Relaxed point defects in Ga4In2O9 (C2/m)

Each is one defect in a periodic cell, named by the atoms that it adds and removes. Nearby atoms may have rearranged, and its site needn't be the most stable one. Unless it was free, the lattice is the bulk crystal's, which may come from another functional.

O in place of one In atom (Ga24In11O55, charge +2, atomic moments summing to 0.8 μB), loosely relaxed in r2SCAN:
90
Lattice="0 9.5135 0 -7.6763 4.7568 5.7866 11.4222 0 5.8092" pbc="T T T"
O 1.768 1.62 1.094
Ga -1.426 3.273 1.244
Ga -1.345 6.299 1.214
Ga -1.566 9.468 1.227
O -0.65 1.577 1.541
O -0.333 4.749 1.494
O -0.523 7.958 1.472
In 1.555 7.995 1.885
Ga 1.508 4.876 2.071
O 3.481 4.762 2.44
O -2.68 6.257 2.535
O 3.65 8.005 2.51
O -2.897 9.507 2.487
O -2.727 3.272 2.578
O 3.843 1.426 2.667
O 1.384 3.376 3.245
O 1.385 6.34 3.351
O 1.59 9.459 3.385
In 3.393 3.105 3.943
Ga -2.879 4.754 3.994
In 3.527 6.379 4.001
In -2.888 7.887 4.009
Ga 3.431 9.524 4
In -2.934 11.123 4.025
O -0.781 11.109 4.197
O 5.543 3.177 4.35
O -0.957 4.77 4.31
O 5.638 6.352 4.31
O 5.417 9.497 4.3
O -0.788 7.96 4.361
Ga 0.101 3.244 4.546
Ga 6.397 1.556 4.597
Ga 6.517 4.735 4.585
Ga 0.036 6.315 4.648
Ga 6.49 7.981 4.569
Ga 0.201 9.532 4.559
O 3.144 4.751 5.242
O -3.318 12.825 5.245
O 9.532 3.289 5.277
O -3.172 6.202 5.257
O 9.552 6.232 5.262
O 3.214 8.052 5.25
O -3.419 9.488 5.257
O 9.467 9.508 5.277
O 3.167 10.973 5.281
O -5.581 7.463 6.175
O 0.599 3.265 6.326
O 7.043 4.72 6.322
O -5.604 5.145 6.271
O 6.994 8.081 6.334
O 0.664 9.532 6.319
O 6.939 1.464 6.362
O 0.6 6.221 6.39
O -5.815 10.993 6.474
Ga 3.577 4.765 6.991
Ga -2.642 6.26 7.03
Ga 3.67 7.977 7.026
Ga -2.827 9.503 6.979
Ga 3.681 11.042 7.046
Ga -2.698 12.717 6.984
O -1.86 7.937 7.224
O -1.848 11.075 7.166
O -1.647 4.704 7.303
O 4.533 6.345 7.291
O 4.488 3.178 7.369
O 4.689 9.503 7.358
In 6.682 6.369 7.517
In 6.609 3.137 7.61
Ga 0.288 4.728 7.582
In 0.245 7.921 7.595
Ga 6.617 9.517 7.595
In 0.261 11.123 7.607
O 2.213 4.757 8.262
O 2.36 8.03 8.376
O 2.369 10.987 8.389
O 0.031 6.254 9.039
O 6.456 7.978 9
O 0.127 12.777 9.034
O 6.607 4.797 9.113
O 0.232 9.505 9.139
O 6.418 11.012 9.079
In 2.063 6.371 9.785
Ga 2.156 9.516 9.816
In 2.227 12.656 9.788
O 4.173 6.306 10.143
Ga 5.042 7.909 10.147
O 4.143 9.483 10.222
Ga 5.198 4.794 10.258
O 4.346 12.699 10.325
Ga 5.185 11.019 10.489
